Relaxed surfaces of ErLaIr2 (P4/mmm)

Miller indices refer to the conventional cell with roughly a = 3.5 Å, c = 6.9 Å. A slab's termination, or an adsorbate's site, needn't be the most stable one. Unless it was free, the lattice is the bulk crystal's, which may come from another functional.

A (001) slab (4 Er, 8 Ir and 4 La atoms), relaxed in PBEsol:
16
Lattice="4.7556 0 0 0 4.7556 0 0 0 30.0302" pbc="T T F"
La 0 0 8.145
Ir 2.378 0 9.782
Ir 0 2.378 9.782
Er 2.378 2.378 11.308
Er 0 0 11.499
Ir 2.378 0 13.075
Ir 0 2.378 13.075
La 2.378 2.378 14.943
La 0 0 15.087
Ir 2.378 0 16.955
Ir 0 2.378 16.955
Er 2.378 2.378 18.532
Er 0 0 18.722
Ir 2.378 0 20.248
Ir 0 2.378 20.248
La 2.378 2.378 21.885

A (001) slab (2 Er, 4 Ir and 2 La atoms), relaxed in PBEsol with the first 4 atoms held:
8
Lattice="3.3627 0 0 0 3.3627 0 0 0 28.0767" pbc="T T F"
Ir 1.681 1.681 11.108
La 0 0 13.062
Ir 1.681 1.681 15.015
Er 0 0 16.659
Ir 1.681 1.681 8.039
Er 0 0 9.409
Ir 1.681 1.681 18.422
La 0 0 20.125

A (113) slab (14 Er, 28 Ir and 14 La atoms), relaxed in PBEsol with the first 18 atoms held:
56
Lattice="9.5112 0 0 2.3778 10.1319 0 0 0 27.4601" pbc="T T F"
Er 2.378 3.435 12.041
Er 7.133 3.435 12.041
Ir 2.378 0.594 12.573
Ir 7.133 0.594 12.573
La 4.756 7.664 12.886
La 9.511 7.664 12.886
Ir 4.756 4.603 13.199
Ir 9.511 4.603 13.199
Er 4.756 1.761 13.73
Er 9.511 1.761 13.73
Ir 2.378 9.052 14.261
Ir 7.133 9.052 14.261
La 2.378 5.99 14.574
La 7.133 5.99 14.574
Ir 2.378 2.929 14.888
Ir 7.133 2.929 14.888
Er 2.378 0.087 15.419
Er 7.133 0.087 15.419
La 9.423 3.213 7.806
Ir 9.408 0.587 8.582
Ir 6.258 9.167 8.587
Er 7.229 6.746 8.813
Er 2.264 6.968 8.773
La 2.594 1.317 9.243
La 6.832 1.086 9.262
Ir 7.259 4.01 9.329
Ir 2.132 4.17 9.274
Ir 4.547 7.818 9.943
Ir 9.503 8.002 9.978
Er 4.702 4.997 10.229
Er 9.495 5.224 10.516
Ir 9.477 2.384 10.806
Ir 4.776 2.23 10.992
La 2.401 9.526 11.12
La 7.069 9.373 11.208
Ir 2.446 6.317 11.502
Ir 7.013 6.25 11.538
Ir 4.876 7.404 15.922
Ir 9.443 7.338 15.959
La 9.488 4.128 16.34
La 4.82 4.281 16.252
Ir 4.735 1.292 16.468
Ir 9.546 1.139 16.654
Er 2.394 8.431 16.944
Er 7.187 8.658 17.231
Ir 2.386 5.652 17.482
Ir 7.342 5.837 17.517
Ir 4.63 9.645 18.131
La 6.917 2.205 18.217
La 2.679 2.437 18.198
Ir 9.757 9.485 18.186
Er 4.66 6.909 18.647
Er 9.625 6.687 18.687
Ir 9.614 2.936 18.878
Ir 5.631 4.488 18.873
La 0.088 0.31 19.654

A (102) slab (6 Er, 12 Ir and 6 La atoms), relaxed in PBEsol:
24
Lattice="3.3627 0 0 0 9.8489 0 0 0 28.1345" pbc="T T F"
La 0 2.961 7.787
Er 0 7.785 7.921
Ir 1.681 0.353 8.119
Ir 1.681 5.396 8.141
Ir 1.681 7.729 10.201
Ir 1.681 3.023 10.28
La 0 0.475 10.409
Er 0 5.38 10.374
Er 0 2.986 12.776
Ir 1.681 5.336 12.765
La 0 7.933 12.824
Ir 1.681 0.621 13.05
Ir 1.681 3.003 15.085
La 0 5.54 15.311
Er 0 0.638 15.359
Ir 1.681 8.137 15.369
La 0 3.149 17.725
Er 0 8.093 17.761
Ir 1.681 0.601 17.855
Ir 1.681 5.744 17.934
Ir 1.681 3.271 20.016
Ir 1.681 8.077 19.994
Er 0 5.688 20.213
La 0 0.663 20.348

A (114) slab (8 Er, 16 Ir and 8 La atoms), relaxed in PBEsol:
32
Lattice="4.7556 0 0 0 11.9261 0 0 0 25.9287" pbc="T T F"
La 0 2.628 7.884
Er 0 8.209 8.069
Ir 0 5.305 8.294
Ir 0 11.013 8.468
La 2.378 0.256 9.296
Er 2.378 6.136 9.302
Ir 2.378 8.98 9.318
Ir 2.378 3.227 9.474
Ir 0 7.193 10.684
Ir 0 1.469 10.794
Er 0 4.324 10.863
La 0 10.293 11.004
Ir 2.378 5.342 12.034
Er 2.378 2.4 12.216
La 2.378 8.353 12.17
Ir 2.378 11.52 12.341
Ir 0 3.399 13.588
Er 0 0.593 13.712
La 0 6.566 13.758
Ir 0 9.577 13.894
La 2.378 4.626 14.925
Ir 2.378 1.523 15.134
Er 2.378 10.595 15.065
Ir 2.378 7.726 15.245
Ir 0 11.692 16.455
La 0 2.737 16.632
Ir 0 5.939 16.61
Er 0 8.783 16.626
Ir 2.378 3.906 17.461
Ir 2.378 9.614 17.634
Er 2.378 6.71 17.86
La 2.378 0.365 18.044

A (103) slab (14 Er, 28 Ir and 14 La atoms), relaxed in PBEsol:
56
Lattice="6.7254 0 0 0 12.3911 0 0 0 29.3083" pbc="T T F"
La 0 2.963 7.862
Ir 1.555 5.056 8.604
Ir 5.17 5.056 8.604
Er 3.363 7.243 8.882
Er 0 7.328 8.915
Ir 1.754 9.507 9.638
Ir 4.971 9.507 9.638
La 3.363 12.014 9.558
La 0 11.819 9.66
Ir 1.541 1.932 10.202
Ir 5.185 1.932 10.202
Er 3.363 4.194 10.53
Er 0 4.385 10.845
Ir 1.731 6.619 11.143
Ir 4.995 6.619 11.143
La 0 9.066 11.914
La 3.363 9.099 11.926
Ir 1.697 11.598 12.148
Ir 5.029 11.598 12.148
Er 3.363 1.493 12.505
Er 0 1.5 12.561
Ir 1.738 3.816 13.027
Ir 4.988 3.816 13.027
La 3.363 6.287 13.65
La 0 6.339 13.779
Ir 1.653 8.772 14.535
Ir 5.072 8.772 14.535
Er 0 11.099 14.652
Er 3.363 11.088 14.657
Ir 1.71 1.024 14.773
Ir 5.016 1.024 14.773
La 3.363 3.457 15.529
La 0 3.509 15.659
Ir 1.625 5.98 16.282
Ir 5.101 5.98 16.282
Er 3.363 8.296 16.747
Er 0 8.304 16.804
Ir 1.666 10.589 17.161
Ir 5.059 10.589 17.161
La 0 0.697 17.383
La 3.363 0.73 17.394
Ir 1.632 3.177 18.165
Ir 5.094 3.177 18.165
Er 3.363 5.411 18.463
Er 0 5.603 18.778
Ir 1.822 7.864 19.106
Ir 4.904 7.864 19.106
La 3.363 10.369 19.649
Ir 1.608 0.289 19.671
Ir 5.117 0.289 19.671
La 0 10.173 19.75
Er 3.363 2.468 20.393
Er 0 2.553 20.426
Ir 1.808 4.74 20.704
Ir 4.918 4.74 20.704
La 3.363 6.833 21.446
